Relaxed structures from a DFT study of the reaction Hf(NMe2)4 → Hf(NMe2)3* + NMe2* (dissociative adsorption) on bare rutile TiO2(110)

They can include metastable forms and reference structures, such as a clean host or a free molecule. Learned potentials proposed many of the starting structures, and made any amorphous part.

A slab (C8H36HfN4O78Ti36), relaxed in r2SCAN+rVV10 with the first 54 atoms held:
163
Lattice="10.9719 0 0 3.3121 10.4601 0 0 0 30" pbc="T T F"
H 0.693 0.504 6
H 3.074 2.247 6
H 5.455 3.991 6
H 7.835 5.734 6
H 10.216 7.477 6
H 12.597 9.221 6
H 6.201 1.511 6.433
O 2.484 1.582 6.391
O 4.865 3.325 6.391
H 8.581 3.255 6.433
H 10.962 4.998 6.433
O 7.245 5.068 6.391
H 2.371 6.741 6.433
O 9.626 6.812 6.391
H 4.751 8.485 6.433
O 12.007 8.555 6.391
H 7.132 10.228 6.433
O 3.415 10.299 6.391
O 6.676 0.872 7.001
O 9.057 2.615 7.001
O 11.438 4.358 7.001
O 2.846 6.102 7.001
O 5.227 7.845 7.001
O 7.608 9.588 7.001
Ti 0 0 8.27
Ti 5.486 0 8.27
O 9.032 0.152 8.27
O 4.321 1.591 8.27
Ti 2.381 1.743 8.27
Ti 7.867 1.743 8.27
O 11.413 1.895 8.27
O 6.701 3.335 8.27
Ti 4.761 3.487 8.27
Ti 10.247 3.487 8.27
O 2.821 3.639 8.27
O 9.082 5.078 8.27
Ti 1.656 5.23 8.27
Ti 7.142 5.23 8.27
O 5.202 5.382 8.27
O 11.463 6.821 8.27
Ti 4.037 6.973 8.27
Ti 9.523 6.973 8.27
O 7.583 7.125 8.27
O 2.871 8.565 8.27
Ti 6.417 8.717 8.27
Ti 11.903 8.717 8.27
O 9.963 8.869 8.27
O 5.252 10.308 8.27
O 6.676 0.872 9.538
O 9.057 2.615 9.538
O 11.438 4.358 9.538
O 2.846 6.102 9.538
O 5.227 7.845 9.538
O 7.608 9.588 9.538
O 2.418 1.734 10.294
O 4.787 3.469 10.306
O 7.152 5.207 10.295
O 9.547 6.966 10.295
O 11.921 8.707 10.308
O 3.33 10.444 10.296
Ti 1.258 0.873 11.408
Ti 8.313 6.068 11.411
O 11.027 2.444 11.525
O 2.422 4.19 11.536
O 4.804 5.937 11.54
O 7.181 7.667 11.546
Ti 10.728 7.822 11.476
O 3.288 7.999 11.55
Ti 13.115 9.591 11.471
O 8.649 0.699 11.555
O 4.748 1.01 11.579
Ti 3.662 2.645 11.574
O 7.143 2.765 11.583
Ti 5.92 4.289 11.572
Ti 11.452 4.327 11.578
O 9.51 4.513 11.553
Ti 2.876 6.098 11.587
O 11.882 6.259 11.555
O 9.576 9.412 11.556
O 5.673 9.737 11.565
Ti 6.697 0.854 11.685
Ti 9.078 2.606 11.703
Ti 5.246 7.829 11.688
Ti 7.629 9.574 11.677
O 2.379 1.72 12.818
O 4.781 3.475 12.829
O 7.166 5.241 12.819
O 9.521 6.978 12.831
O 11.925 8.721 12.843
O 3.326 10.453 12.845
O 6.718 0.851 13.544
O 11.453 4.309 13.501
O 2.889 6.093 13.504
O 7.623 9.55 13.541
O 9.125 2.604 13.557
O 5.215 7.816 13.553
Ti 2.412 1.715 14.605
Ti 7.15 5.213 14.609
Ti 9.54 6.958 14.623
Ti 11.93 8.675 14.641
Ti 3.324 10.457 14.631
Ti 1.71 5.158 14.687
O 11.465 6.824 14.825
O 4.28 1.567 14.941
O 6.772 3.385 14.924
O 2.815 3.557 14.913
O 9.091 5.101 14.933
O 9.086 0.103 14.985
Ti 7.9 1.73 15.012
O 11.465 1.848 14.989
Ti 10.274 3.482 15.038
O 5.263 5.355 14.951
Ti 4.081 6.967 15.012
O 7.627 7.073 14.963
O 2.863 8.58 14.99
Ti 6.458 8.711 15.012
O 10.032 8.822 14.973
O 5.234 10.317 14.968
Ti 8.833 10.445 15.001
Ti 4.805 3.451 15.156
O 6.685 0.892 16.082
O 9.101 2.628 16.103
O 11.526 4.462 16.071
O 2.774 6.036 16.084
O 5.239 7.811 16.089
O 7.642 9.566 16.086
N 4.878 3.437 17.033
H 9.347 7.665 17.05
H 3.572 1.808 17.336
H 6.011 5.2 17.261
H 9.688 5.911 17.285
H 1.133 2.461 17.609
C 9.814 6.912 17.713
C 5.84 4.244 17.763
Hf 12.492 5.623 17.782
C 4.24 2.462 17.896
H 6.796 3.71 17.866
N 11.211 7.204 17.961
H 3.529 7.784 17.975
H 10.955 9.303 17.967
H 4.994 1.823 18.373
H 10.57 2.354 18.471
C 11.618 2.677 18.562
H 9.212 6.941 18.635
C 11.375 8.5 18.591
H 3.662 2.969 18.68
H 5.458 4.472 18.762
H 12.431 8.716 18.76
N 11.72 4.082 18.878
H 4.854 7.045 18.866
C 3.783 7.289 18.916
N 2.969 6.109 19.137
H 1.123 2.053 19.333
H 10.86 8.547 19.563
H 3.65 8.022 19.727
H 9.965 4.148 20.061
C 11.035 4.401 20.115
H 11.118 5.468 20.342
C 3.297 5.505 20.41
H 4.372 5.274 20.483
H 2.741 4.58 20.552
H 11.456 3.849 20.97
H 3.068 6.182 21.248

A slab (C8H36HfN4O78Ti36), relaxed in r2SCAN+rVV10 with the first 54 atoms held:
163
Lattice="10.9719 0 0 3.3121 10.4601 0 0 0 30" pbc="T T F"
H 0.693 0.504 6
H 3.074 2.247 6
H 5.455 3.991 6
H 7.835 5.734 6
H 10.216 7.477 6
H 12.597 9.221 6
H 6.201 1.511 6.433
O 2.484 1.582 6.391
O 4.865 3.325 6.391
H 8.581 3.255 6.433
H 10.962 4.998 6.433
O 7.245 5.068 6.391
H 2.371 6.741 6.433
O 9.626 6.812 6.391
H 4.751 8.485 6.433
O 12.007 8.555 6.391
H 7.132 10.228 6.433
O 3.415 10.299 6.391
O 6.676 0.872 7.001
O 9.057 2.615 7.001
O 11.438 4.358 7.001
O 2.846 6.102 7.001
O 5.227 7.845 7.001
O 7.608 9.588 7.001
Ti 0 0 8.27
Ti 5.486 0 8.27
O 9.032 0.152 8.27
O 4.321 1.591 8.27
Ti 2.381 1.743 8.27
Ti 7.867 1.743 8.27
O 11.413 1.895 8.27
O 6.701 3.335 8.27
Ti 4.761 3.487 8.27
Ti 10.247 3.487 8.27
O 2.821 3.639 8.27
O 9.082 5.078 8.27
Ti 1.656 5.23 8.27
Ti 7.142 5.23 8.27
O 5.202 5.382 8.27
O 11.463 6.821 8.27
Ti 4.037 6.973 8.27
Ti 9.523 6.973 8.27
O 7.583 7.125 8.27
O 2.871 8.565 8.27
Ti 6.417 8.717 8.27
Ti 11.903 8.717 8.27
O 9.963 8.869 8.27
O 5.252 10.308 8.27
O 6.676 0.872 9.538
O 9.057 2.615 9.538
O 11.438 4.358 9.538
O 2.846 6.102 9.538
O 5.227 7.845 9.538
O 7.608 9.588 9.538
O 2.396 1.732 10.295
O 4.788 3.49 10.293
O 7.158 5.225 10.306
O 9.529 6.955 10.294
O 11.929 8.707 10.294
O 3.334 10.446 10.307
Ti 3.617 2.647 11.408
Ti 10.703 7.798 11.412
O 8.642 0.694 11.541
Ti 1.23 0.849 11.47
O 4.747 1.031 11.54
O 11.018 2.437 11.536
O 9.574 9.421 11.539
Ti 13.102 9.573 11.475
Ti 6.673 0.863 11.578
Ti 9.09 2.609 11.588
O 7.125 2.761 11.552
O 2.424 4.185 11.552
Ti 6.037 4.397 11.575
O 9.51 4.504 11.555
O 4.797 5.938 11.566
Ti 8.283 6.058 11.573
O 11.878 6.248 11.56
O 7.193 7.69 11.571
O 3.292 8.004 11.569
O 5.677 9.751 11.567
Ti 11.45 4.347 11.688
Ti 2.863 6.094 11.677
Ti 5.241 7.832 11.687
Ti 7.633 9.579 11.703
O 2.395 1.736 12.844
O 4.754 3.473 12.818
O 7.154 5.229 12.829
O 9.555 6.973 12.819
O 11.923 8.694 12.83
O 3.34 10.457 12.842
O 6.663 0.86 13.502
O 9.091 2.619 13.503
O 2.844 6.089 13.542
O 5.246 7.852 13.544
O 11.435 4.315 13.552
O 7.646 9.617 13.556
Ti 10.964 0.007 14.639
Ti 2.406 1.724 14.63
Ti 4.766 3.496 14.605
Ti 9.533 6.955 14.609
Ti 11.916 8.708 14.622
Ti 7.839 1.783 14.688
O 9.061 0.121 14.831
O 6.646 3.319 14.904
O 9.101 5.111 14.942
O 7.678 7.145 14.932
O 10.015 8.837 14.946
O 4.316 1.622 14.981
O 11.449 1.848 14.998
Ti 10.281 3.498 15.009
O 2.85 3.586 14.975
Ti 1.689 5.239 15.011
O 5.194 5.318 14.95
O 11.452 6.846 14.953
Ti 4.058 6.981 15.003
O 2.872 8.611 14.97
Ti 6.443 8.721 15.013
O 5.247 10.341 14.978
Ti 8.829 10.456 15.039
Ti 7.147 5.248 15.157
O 6.822 0.897 16.071
O 8.996 2.537 16.083
O 11.431 4.35 16.087
O 2.857 6.11 16.087
O 5.273 7.817 16.083
O 7.655 9.598 16.103
N 7.165 5.315 17.035
H 12.462 8.33 17.032
H 5.213 4.576 17.346
H 9.193 5.848 17.258
H 10.913 9.166 17.4
H 5.073 2.045 17.619
C 11.937 8.992 17.749
Hf 8.219 1.48 17.788
C 8.232 5.984 17.76
H 3.602 9.386 17.798
C 6.042 5.014 17.902
H 8.019 7.059 17.857
H 10.892 2.757 17.972
N 12.643 10.239 17.953
H 5.667 5.931 18.374
H 4.526 0.604 18.476
C 13.976 10.015 18.475
H 0.217 0.501 18.614
C 5.141 1.512 18.569
H 6.347 4.314 18.691
H 11.87 8.395 18.672
H 8.331 5.557 18.763
N 6.515 1.2 18.88
C 10.5 3.137 18.918
H 10.595 4.233 18.881
N 9.128 2.718 19.135
H 4.683 2.146 19.345
H 13.952 9.498 19.447
H 11.158 2.778 19.723
C 6.624 0.441 20.111
H 9.375 9.956 20.052
H 7.669 0.2 20.328
C 8.652 3.198 20.414
H 8.756 4.291 20.501
H 7.602 2.945 20.554
H 6.23 1 20.974
H 9.228 2.766 21.248

A slab (C8H36HfN4O78Ti36), relaxed in r2SCAN+rVV10 with the first 54 atoms held:
163
Lattice="10.9719 0 0 3.3121 10.4601 0 0 0 30" pbc="T T F"
H 0.693 0.504 6
H 3.074 2.247 6
H 5.455 3.991 6
H 7.835 5.734 6
H 10.216 7.477 6
H 12.597 9.221 6
H 6.201 1.511 6.433
O 2.484 1.582 6.391
O 4.865 3.325 6.391
H 8.581 3.255 6.433
H 10.962 4.998 6.433
O 7.245 5.068 6.391
H 2.371 6.741 6.433
O 9.626 6.812 6.391
H 4.751 8.485 6.433
O 12.007 8.555 6.391
H 7.132 10.228 6.433
O 3.415 10.299 6.391
O 6.676 0.872 7.001
O 9.057 2.615 7.001
O 11.438 4.358 7.001
O 2.846 6.102 7.001
O 5.227 7.845 7.001
O 7.608 9.588 7.001
Ti 0 0 8.27
Ti 5.486 0 8.27
O 9.032 0.152 8.27
O 4.321 1.591 8.27
Ti 2.381 1.743 8.27
Ti 7.867 1.743 8.27
O 11.413 1.895 8.27
O 6.701 3.335 8.27
Ti 4.761 3.487 8.27
Ti 10.247 3.487 8.27
O 2.821 3.639 8.27
O 9.082 5.078 8.27
Ti 1.656 5.23 8.27
Ti 7.142 5.23 8.27
O 5.202 5.382 8.27
O 11.463 6.821 8.27
Ti 4.037 6.973 8.27
Ti 9.523 6.973 8.27
O 7.583 7.125 8.27
O 2.871 8.565 8.27
Ti 6.417 8.717 8.27
Ti 11.903 8.717 8.27
O 9.963 8.869 8.27
O 5.252 10.308 8.27
O 6.676 0.872 9.538
O 9.057 2.615 9.538
O 11.438 4.358 9.538
O 2.846 6.102 9.538
O 5.227 7.845 9.538
O 7.608 9.588 9.538
O 2.396 1.735 10.305
O 4.783 3.488 10.309
O 7.151 5.221 10.311
O 9.538 6.963 10.307
O 11.923 8.704 10.307
O 3.331 10.448 10.307
Ti 1.216 0.855 11.464
O 4.747 1.032 11.549
Ti 3.586 2.623 11.461
Ti 5.967 4.352 11.492
Ti 8.334 6.101 11.466
Ti 10.736 7.823 11.462
O 9.575 9.419 11.546
Ti 13.11 9.582 11.47
O 8.642 0.699 11.55
Ti 6.677 0.855 11.575
O 11.012 2.437 11.557
Ti 9.079 2.617 11.567
O 7.121 2.773 11.558
O 2.421 4.183 11.566
O 9.495 4.51 11.554
O 4.807 5.932 11.575
O 11.875 6.253 11.569
O 7.193 7.678 11.565
O 3.289 8 11.568
O 5.681 9.75 11.566
Ti 11.446 4.348 11.7
Ti 2.859 6.094 11.672
Ti 5.235 7.838 11.668
Ti 7.624 9.582 11.68
O 2.402 1.734 12.844
O 11.911 8.697 12.845
O 3.343 10.439 12.847
O 4.761 3.476 12.854
O 7.163 5.236 12.855
O 9.536 6.967 12.854
O 6.675 0.856 13.519
O 9.075 2.628 13.53
O 5.244 7.86 13.547
O 11.42 4.342 13.564
O 2.839 6.089 13.55
O 7.652 9.601 13.558
Ti 2.392 1.74 14.629
Ti 9.536 6.96 14.641
Ti 11.909 8.718 14.634
Ti 3.328 10.446 14.64
Ti 7.873 1.741 14.696
Ti 4.77 3.479 14.656
Ti 7.147 5.229 14.656
O 9.064 0.121 14.844
O 11.447 1.863 14.926
O 6.69 3.358 14.882
O 5.236 5.35 14.933
O 4.314 1.623 14.978
Ti 10.239 3.47 15.038
O 2.846 3.587 14.971
O 9.062 5.102 14.987
Ti 1.656 5.222 15.014
O 11.438 6.847 14.986
Ti 4.03 6.956 15
O 7.628 7.091 14.973
O 2.836 8.594 14.976
Ti 6.404 8.694 15.005
O 10.003 8.825 14.994
O 5.241 10.351 14.981
Ti 8.783 10.433 15.017
O 6.778 0.885 16.089
O 9.002 2.512 16.118
O 11.422 4.326 16.103
O 2.852 6.085 16.089
O 5.226 7.84 16.085
O 7.621 9.596 16.089
H 10.791 1.07 16.965
H 4.887 3.969 16.971
H 6.894 5.321 17.033
H 3.465 9.747 17.081
C 10.697 0.175 17.581
H 4.86 2.399 17.831
Hf 7.758 1.6 17.85
C 5.263 3.414 17.861
N 6.699 3.406 17.931
C 7.229 4.735 17.924
H 8.319 4.734 17.925
H 9.609 9.305 17.949
N 12.64 10.416 17.959
H 10.327 3.563 18.06
H 12.959 8.376 18.351
H 0.378 0.324 18.459
H 4.796 3.951 18.703
H 8.105 9.833 18.693
H 6.876 5.346 18.771
C 12.573 9.279 18.85
C 9.19 9.767 18.846
N 6.464 0.609 19.085
H 11.316 2.567 19.14
C 10.365 3.117 19.051
H 11.557 9.093 19.184
N 9.237 2.26 19.302
H 9.36 9.084 19.694
H 13.209 9.428 19.739
H 10.406 3.926 19.797
H 4.801 1.304 20.196
C 5.896 1.22 20.27
H 6.299 2.223 20.421
C 9.324 1.661 20.61
H 10.277 1.121 20.735
H 8.507 0.961 20.776
H 6.11 0.626 21.172
H 9.294 2.433 21.393

A slab (C8H36HfN4O78Ti36), relaxed in r2SCAN+rVV10 with the first 54 atoms held:
163
Lattice="10.9719 0 0 3.3121 10.4601 0 0 0 30" pbc="T T F"
H 0.693 0.504 6
H 3.074 2.247 6
H 5.455 3.991 6
H 7.835 5.734 6
H 10.216 7.477 6
H 12.597 9.221 6
H 6.201 1.511 6.433
O 2.484 1.582 6.391
O 4.865 3.325 6.391
H 8.581 3.255 6.433
H 10.962 4.998 6.433
O 7.245 5.068 6.391
H 2.371 6.741 6.433
O 9.626 6.812 6.391
H 4.751 8.485 6.433
O 12.007 8.555 6.391
H 7.132 10.228 6.433
O 3.415 10.298 6.391
O 6.676 0.872 7.001
O 9.057 2.615 7.001
O 11.438 4.358 7.001
O 2.846 6.102 7.001
O 5.227 7.845 7.001
O 7.608 9.588 7.001
Ti 0 0 8.27
Ti 5.486 0 8.27
O 9.032 0.152 8.27
O 4.321 1.591 8.27
Ti 2.381 1.743 8.27
Ti 7.867 1.743 8.27
O 11.413 1.895 8.27
O 6.701 3.335 8.27
Ti 4.761 3.487 8.27
Ti 10.247 3.487 8.27
O 2.822 3.639 8.27
O 9.082 5.078 8.27
Ti 1.656 5.23 8.27
Ti 7.142 5.23 8.27
O 5.202 5.382 8.27
O 11.463 6.821 8.27
Ti 4.037 6.973 8.27
Ti 9.523 6.973 8.27
O 7.583 7.125 8.27
O 2.871 8.565 8.27
Ti 6.417 8.717 8.27
Ti 11.903 8.717 8.27
O 9.964 8.869 8.27
O 5.252 10.308 8.27
O 6.676 0.872 9.538
O 9.057 2.615 9.538
O 11.438 4.358 9.538
O 2.846 6.102 9.538
O 5.227 7.845 9.538
O 7.608 9.588 9.538
O 0.031 0.017 10.293
O 2.417 1.756 10.327
O 4.753 3.468 10.326
O 7.131 5.215 10.292
O 9.536 6.974 10.291
O 11.915 8.718 10.292
Ti 8.294 6.085 11.411
Ti 13.14 9.628 11.416
Ti 1.302 0.927 11.508
O 7.124 2.764 11.547
Ti 5.884 4.277 11.506
O 9.506 4.523 11.519
O 11.874 6.271 11.52
Ti 10.738 7.832 11.46
O 3.283 8.001 11.517
O 9.569 9.418 11.549
O 5.677 9.742 11.545
O 8.647 0.707 11.557
O 4.748 1.019 11.577
O 11.012 2.46 11.557
O 2.414 4.208 11.566
Ti 11.437 4.34 11.557
O 4.795 5.942 11.555
Ti 2.877 6.099 11.552
O 7.18 7.669 11.552
Ti 6.686 0.862 11.656
Ti 3.587 2.607 11.718
Ti 9.06 2.624 11.676
Ti 5.228 7.856 11.666
Ti 7.624 9.587 11.655
O 7.202 5.203 12.815
O 9.528 6.974 12.826
O 11.916 8.716 12.834
O 3.337 10.404 12.819
O 2.379 1.731 12.89
O 4.791 3.486 12.887
O 6.691 0.877 13.527
O 9.055 2.656 13.533
O 11.411 4.398 13.492
O 2.828 6.149 13.488
O 5.203 7.871 13.526
O 7.604 9.588 13.525
Ti 7.164 5.211 14.59
Ti 12.571 5.329 14.647
Ti 9.497 7.002 14.605
Ti 11.901 8.75 14.618
Ti 3.342 10.426 14.592
O 11.371 1.838 14.805
O 5.276 5.404 14.795
O 9.084 0.118 14.94
O 2.832 3.64 14.93
O 11.446 6.845 14.922
O 7.608 7.082 14.928
Ti 5.49 0.028 14.956
Ti 7.883 1.737 14.986
Ti 2.301 1.793 15.028
O 6.71 3.389 15.002
Ti 4.773 3.531 15.012
Ti 10.239 3.506 14.982
O 9.102 5.142 14.981
Ti 4.066 6.987 14.965
O 2.829 8.569 14.973
Ti 6.44 8.729 14.98
O 10.007 8.827 14.95
O 5.213 10.337 15.019
O 4.29 1.643 15.059
O 6.714 0.839 16.047
O 11.612 4.253 16.036
O 2.923 5.921 16.032
O 7.659 9.54 16.043
O 9.076 2.64 16.066
O 5.216 7.844 16.059
N 1.941 1.964 17.112
N 4.731 3.932 17.079
H 3.679 0.721 17.195
H 11.146 0.767 17.207
H 6.523 5.079 17.175
H 5.043 6.048 17.281
H 5.045 1.846 17.427
H 10.853 2.498 17.376
Hf 2.376 4.316 17.389
H 11.507 7.786 17.414
C 0.582 1.708 17.613
C 5.486 5.1 17.558
H 13.275 7.642 17.553
C 2.775 0.919 17.751
C 5.329 2.804 17.831
H 6.421 2.863 17.771
H 5.535 10.433 17.773
C 12.333 7.347 18.015
N 12.233 5.922 18.127
H 10.122 5.829 18.243
H 5.576 5.056 18.646
H 0.599 1.578 18.698
H 3.049 1.192 18.77
C 11.025 5.526 18.803
H 5.019 2.86 18.879
H 10.974 4.437 18.919
H 12.269 7.833 19.002
H 3.583 5.839 19.34
N 2.713 3.9 19.399
H 10.946 5.961 19.813
H 1.824 2.091 20.024
C 3.286 5.065 20.053
C 2.365 2.944 20.421
H 4.18 4.795 20.637
H 2.567 5.537 20.741
H 3.253 2.557 20.948
H 1.723 3.407 21.189

A slab (C8H36HfN4O78Ti36), relaxed in r2SCAN+rVV10 with the first 54 atoms held:
163
Lattice="10.9719 0 0 3.3121 10.4601 0 0 0 30" pbc="T T F"
H 0.693 0.504 6
H 3.074 2.247 6
H 5.455 3.991 6
H 7.835 5.734 6
H 10.216 7.477 6
H 12.597 9.221 6
H 6.201 1.511 6.433
O 2.484 1.582 6.391
O 4.865 3.325 6.391
H 8.581 3.255 6.433
H 10.962 4.998 6.433
O 7.245 5.068 6.391
H 2.371 6.741 6.433
O 9.626 6.812 6.391
H 4.751 8.485 6.433
O 12.007 8.555 6.391
H 7.132 10.228 6.433
O 3.415 10.299 6.391
O 6.676 0.872 7.001
O 9.057 2.615 7.001
O 11.438 4.358 7.001
O 2.846 6.102 7.001
O 5.227 7.845 7.001
O 7.608 9.588 7.001
Ti 0 0 8.27
Ti 5.486 0 8.27
O 9.032 0.152 8.27
O 4.321 1.591 8.27
Ti 2.381 1.743 8.27
Ti 7.867 1.743 8.27
O 11.413 1.895 8.27
O 6.701 3.335 8.27
Ti 4.761 3.487 8.27
Ti 10.247 3.487 8.27
O 2.821 3.639 8.27
O 9.082 5.078 8.27
Ti 1.656 5.23 8.27
Ti 7.142 5.23 8.27
O 5.202 5.382 8.27
O 11.463 6.821 8.27
Ti 4.037 6.973 8.27
Ti 9.523 6.973 8.27
O 7.583 7.125 8.27
O 2.871 8.565 8.27
Ti 6.417 8.717 8.27
Ti 11.903 8.717 8.27
O 9.963 8.869 8.27
O 5.252 10.308 8.27
O 6.676 0.872 9.538
O 9.057 2.615 9.538
O 11.438 4.358 9.538
O 2.846 6.102 9.538
O 5.227 7.845 9.538
O 7.608 9.588 9.538
O 2.371 1.723 10.291
O 4.789 3.494 10.282
O 7.156 5.229 10.3
O 9.533 6.968 10.29
O 11.938 8.724 10.306
O 3.321 10.448 10.322
Ti 3.584 2.629 11.36
Ti 10.736 7.83 11.384
Ti 1.163 0.825 11.539
Ti 6.671 0.859 11.548
O 4.749 1.03 11.521
Ti 9.079 2.628 11.545
O 7.121 2.765 11.542
O 2.418 4.186 11.547
O 9.507 4.507 11.532
O 11.882 6.255 11.546
O 9.57 9.427 11.541
O 8.631 0.71 11.551
O 11.01 2.448 11.553
Ti 6.024 4.407 11.567
O 4.796 5.939 11.56
Ti 8.284 6.077 11.559
O 7.194 7.694 11.563
O 3.291 7.998 11.565
Ti 13.137 9.615 11.591
O 5.681 9.748 11.56
Ti 11.447 4.358 11.679
Ti 2.856 6.1 11.652
Ti 5.23 7.846 11.657
Ti 7.622 9.589 11.681
O 2.429 1.727 12.82
O 4.752 3.461 12.802
O 7.158 5.232 12.823
O 9.564 6.956 12.814
O 11.909 8.704 12.867
O 3.329 10.451 12.873
O 6.655 0.868 13.497
O 9.063 2.659 13.492
O 11.422 4.359 13.543
O 2.827 6.101 13.527
O 5.24 7.868 13.525
O 7.638 9.626 13.55
Ti 2.409 1.732 14.591
Ti 7.784 1.869 14.596
Ti 4.737 3.51 14.576
Ti 9.544 6.944 14.59
Ti 11.889 8.705 14.671
O 11.471 1.888 14.848
O 9.014 0.122 14.946
O 6.65 3.347 14.896
O 2.841 3.588 14.934
O 5.177 5.322 14.878
Ti 4.044 6.963 14.944
O 7.671 7.137 14.922
O 9.972 8.823 14.916
Ti 0.048 0.007 14.95
O 4.325 1.633 14.978
Ti 10.267 3.496 14.99
O 9.096 5.11 14.984
Ti 1.67 5.232 14.993
O 11.444 6.846 14.981
O 2.844 8.596 15.007
Ti 6.439 8.69 14.977
O 5.267 10.347 14.99
Ti 8.79 10.45 15.014
Ti 7.135 5.27 15.118
O 9.066 2.44 16.041
O 5.281 7.78 16.041
O 6.822 0.881 16.063
O 11.435 4.333 16.082
O 2.88 6.073 16.058
O 7.631 9.599 16.09
N 7.008 5.29 17
N 10.883 0.271 17.053
Hf 8.62 0.609 17.15
H 11.225 2.375 17.289
H 5.608 3.747 17.264
H 1.704 1.355 17.398
H 8.806 6.301 17.383
H 12.879 7.453 17.417
H 3.341 8.634 17.397
C 0.629 1.419 17.635
H 9.439 8.709 17.576
N 11.544 9.087 17.618
C 5.88 4.713 17.704
H 5.002 5.372 17.673
H 11.212 7.002 17.685
C 7.802 6.196 17.805
C 3.679 9.563 17.833
H 7.343 7.192 17.859
C 11.979 7.742 17.947
H 4.773 9.538 17.857
H 8.715 3.521 18.192
C 10.187 9.25 18.166
H 9.851 10.297 18.191
H 0.54 1.391 18.726
H 6.139 4.523 18.75
H 7.916 5.807 18.823
H 3.311 9.632 18.865
N 8.604 1.567 18.952
H 12.163 7.649 19.029
C 8.762 2.995 19.146
H 10.154 8.891 19.202
H 9.725 3.232 19.626
H 7.972 3.392 19.801
H 11.856 10.255 20.093
C 8.605 0.877 20.229
H 9.524 1.091 20.794
H 7.759 1.19 20.859

A slab (C8H36HfN4O78Ti36), relaxed in r2SCAN+rVV10 with the first 54 atoms held:
163
Lattice="10.9719 0 0 3.3121 10.4601 0 0 0 30" pbc="T T F"
H 0.693 0.504 6
H 3.074 2.247 6
H 5.455 3.991 6
H 7.835 5.734 6
H 10.216 7.477 6
H 12.597 9.221 6
H 6.201 1.511 6.433
O 2.484 1.582 6.391
O 4.865 3.325 6.391
H 8.581 3.255 6.433
H 10.962 4.998 6.433
O 7.245 5.068 6.391
H 2.371 6.741 6.433
O 9.626 6.812 6.391
H 4.751 8.485 6.433
O 12.007 8.555 6.391
H 7.132 10.228 6.433
O 3.415 10.299 6.391
O 6.676 0.872 7.001
O 9.057 2.615 7.001
O 11.438 4.358 7.001
O 2.846 6.102 7.001
O 5.227 7.845 7.001
O 7.608 9.588 7.001
Ti 0 0 8.27
Ti 5.486 0 8.27
O 9.032 0.152 8.27
O 4.321 1.591 8.27
Ti 2.381 1.743 8.27
Ti 7.867 1.743 8.27
O 11.413 1.895 8.27
O 6.701 3.335 8.27
Ti 4.761 3.487 8.27
Ti 10.247 3.487 8.27
O 2.821 3.639 8.27
O 9.082 5.078 8.27
Ti 1.656 5.23 8.27
Ti 7.142 5.23 8.27
O 5.202 5.382 8.27
O 11.463 6.821 8.27
Ti 4.037 6.973 8.27
Ti 9.523 6.973 8.27
O 7.583 7.125 8.27
O 2.871 8.565 8.27
Ti 6.417 8.717 8.27
Ti 11.903 8.717 8.27
O 9.963 8.869 8.27
O 5.252 10.308 8.27
O 6.676 0.872 9.538
O 9.057 2.615 9.538
O 11.438 4.358 9.538
O 2.846 6.102 9.538
O 5.227 7.845 9.538
O 7.608 9.588 9.538
O 0.032 0.007 10.325
O 2.374 1.724 10.319
O 4.767 3.481 10.292
O 7.156 5.23 10.289
O 9.527 6.966 10.28
O 11.94 8.734 10.285
Ti 3.571 2.599 11.426
Ti 10.707 7.853 11.361
O 8.635 0.71 11.549
O 4.748 1.024 11.544
Ti 9.06 2.588 11.53
O 7.128 2.764 11.517
O 2.418 4.198 11.546
Ti 5.999 4.4 11.531
Ti 11.452 4.379 11.539
O 9.51 4.515 11.539
O 11.876 6.254 11.512
O 3.29 7.997 11.55
O 9.575 9.431 11.546
Ti 13.183 9.625 11.483
O 11.008 2.455 11.563
O 4.784 5.933 11.559
Ti 8.271 6.046 11.58
O 7.183 7.69 11.555
Ti 5.236 7.852 11.645
Ti 7.618 9.582 11.643
O 5.676 9.74 11.569
Ti 1.235 0.896 11.675
Ti 6.674 0.882 11.658
Ti 2.854 6.1 11.663
O 4.799 3.449 12.808
O 7.144 5.223 12.809
O 9.551 6.994 12.802
O 11.919 8.672 12.815
O 2.409 1.734 12.885
O 3.32 10.442 12.9
O 6.687 0.91 13.542
O 9.01 2.627 13.479
O 11.453 4.406 13.488
O 2.801 6.112 13.541
O 5.21 7.852 13.524
O 7.627 9.604 13.527
Ti 4.797 3.49 14.576
Ti 10.148 3.614 14.555
Ti 9.517 7.001 14.572
Ti 11.919 8.691 14.576
O 9.007 0.107 14.843
O 2.873 3.646 14.829
Ti 2.433 1.778 14.888
O 11.414 1.885 14.898
O 9.113 5.137 14.877
O 5.156 5.315 14.923
O 7.646 7.109 14.927
Ti 6.418 8.723 14.925
O 10.014 8.841 14.938
Ti 14.26 10.444 14.861
O 4.333 1.638 14.996
Ti 7.842 1.718 14.954
O 6.7 3.375 14.984
Ti 1.677 5.258 14.972
O 11.418 6.829 14.976
Ti 4.062 6.955 14.972
O 2.83 8.579 15.001
O 5.224 10.337 15.039
Ti 8.803 10.436 14.988
Ti 7.114 5.261 15.208
O 9.219 2.612 16.031
O 5.293 7.767 16.032
O 7.64 9.542 16.046
O 6.705 0.889 16.074
O 11.434 4.177 16.062
O 2.819 6.096 16.072
N 10.652 0.224 17.14
N 2.296 2.093 17.059
Hf 11.033 2.42 17.086
N 7.177 5.264 17.091
H 3.998 3.336 17.338
H 2.469 4.222 17.314
H 7.769 7.285 17.294
H 4.641 9.337 17.296
H 12.046 9.749 17.311
H 2.689 0.025 17.375
H 6.601 3.249 17.359
H 8.685 1.03 17.529
C 2.934 3.295 17.624
C 9.291 0.146 17.716
H 3.093 8.65 17.696
C 2.899 0.984 17.819
H 3.989 1.095 17.829
C 3.701 9.559 17.775
C 6.882 4.124 17.941
C 7.523 6.419 17.903
H 7.764 3.861 18.542
H 10.661 5.13 18.45
H 6.675 6.695 18.545
H 6.066 4.371 18.635
H 8.372 6.18 18.556
H 2.903 3.247 18.719
H 9.357 0.001 18.8
H 3.878 9.752 18.841
H 2.549 0.991 18.861
N 10.818 3.107 18.986
C 10.711 4.508 19.346
H 11.036 1.211 19.875
H 11.578 4.835 19.938
H 9.812 4.699 19.951
C 10.901 2.259 20.157
H 9.991 2.322 20.772
H 11.75 2.541 20.798
